Relaxed surfaces of CrAu3 (Pm-3m)

Miller indices refer to the conventional cell with roughly a = 4.1 Å. A slab's termination, or an adsorbate's site, needn't be the most stable one. Unless it was free, the lattice is the bulk crystal's, which may come from another functional.

A (111) slab (12 Au and 4 Cr atoms, net moment 18 μB), relaxed in RPBE:
16
Lattice="5.8837 0 0 2.9418 5.0954 0 0 0 21.486" pbc="T T F"
Au 1.483 0.856 7.089
Au 4.401 0.856 7.089
Au 2.942 3.383 7.089
Cr 5.884 3.397 7.221
Cr 2.942 1.698 9.461
Au 5.884 1.685 9.561
Au 4.401 4.253 9.561
Au 7.366 4.253 9.561
Au 2.942 0.014 11.925
Au 1.483 2.541 11.925
Au 4.401 2.541 11.925
Cr 0 0 12.025
Cr 5.884 3.397 14.265
Au 1.459 0.842 14.397
Au 4.425 0.842 14.397
Au 2.942 3.411 14.397

A (111) slab with N added as an adsorbate (36 Au, 12 Cr and 1 N atoms, net moment 51.2 μB), relaxed in RPBE with the first 24 atoms held:
49
Lattice="8.8255 5.0954 0 0 10.1908 0 0 0 21.486" pbc="T T F"
Au 1.483 0.856 5.839
Au 2.942 3.383 5.839
Au 1.459 5.952 5.839
Au 4.425 5.952 5.839
Au 7.343 5.952 5.839
Au 0 8.479 5.839
Au 5.884 8.479 5.839
Au 4.401 11.047 5.839
Au 7.366 11.047 5.839
Cr 0 3.397 5.971
Cr 5.884 3.397 5.971
Cr 2.942 8.492 5.971
Cr 2.942 1.698 8.211
Cr 0 6.794 8.211
Cr 5.884 6.794 8.211
Au 0 1.685 8.311
Au 1.483 4.253 8.311
Au 4.401 4.253 8.311
Au 7.366 4.253 8.311
Au 2.942 6.78 8.311
Au 1.459 9.348 8.311
Au 4.425 9.348 8.311
Au 7.343 9.348 8.311
Au 5.884 11.876 8.311
Au 1.464 2.552 10.704
Au 0 5.087 10.704
Au 5.882 5.113 10.663
Au 1.455 7.636 10.664
Au 4.427 7.633 10.663
Au 7.362 7.647 10.704
Au 2.944 10.208 10.663
Au 4.399 12.728 10.663
Au 7.371 12.732 10.664
Cr 0 0.002 10.753
Cr 2.94 5.094 10.753
Cr 5.886 10.19 10.753
Cr 5.884 3.397 13.001
Cr 2.942 8.493 13.001
Au 2.951 3.422 13.102
Au 1.497 5.94 13.102
Au 4.405 5.94 13.129
Au 7.371 5.924 13.102
Au 0 8.502 13.129
Au 5.874 8.517 13.102
Au 1.454 11.02 13.102
Au 4.421 11.036 13.129
Au 7.329 11.036 13.102
Cr 0 3.397 13.31
N 0 3.396 14.857

A (111) slab (36 Au and 12 Cr atoms, net moment 53.9 μB), relaxed in RPBE with the first 24 atoms held:
48
Lattice="8.8255 5.0954 0 0 10.1908 0 0 0 21.486" pbc="T T F"
Au 1.483 0.856 5.839
Au 2.942 3.383 5.839
Au 1.459 5.952 5.839
Au 4.425 5.952 5.839
Au 7.343 5.952 5.839
Au 0 8.479 5.839
Au 5.884 8.479 5.839
Au 4.401 11.047 5.839
Au 7.366 11.047 5.839
Cr 0 3.397 5.971
Cr 5.884 3.397 5.971
Cr 2.942 8.492 5.971
Cr 2.942 1.698 8.211
Cr 0 6.794 8.211
Cr 5.884 6.794 8.211
Au 0 1.685 8.311
Au 1.483 4.253 8.311
Au 4.401 4.253 8.311
Au 7.366 4.253 8.311
Au 2.942 6.78 8.311
Au 1.459 9.348 8.311
Au 4.425 9.348 8.311
Au 7.343 9.348 8.311
Au 5.884 11.876 8.311
Au 1.482 2.541 10.675
Au 4.402 2.541 10.676
Au 0 5.108 10.675
Au 5.883 5.108 10.676
Au 1.46 7.637 10.676
Au 4.424 7.637 10.676
Au 7.343 7.637 10.675
Au 2.942 10.204 10.676
Au 7.366 12.732 10.676
Cr 0 0 10.766
Cr 2.942 5.095 10.766
Cr 5.884 10.191 10.766
Cr 0 3.397 13.011
Cr 5.884 3.397 13.013
Cr 2.942 8.493 13.013
Au 1.458 0.841 13.137
Au 2.942 3.412 13.137
Au 1.484 5.937 13.137
Au 4.399 5.937 13.138
Au 7.368 5.937 13.137
Au 0 8.508 13.138
Au 5.883 8.508 13.137
Au 4.426 11.033 13.138
Au 7.341 11.033 13.137
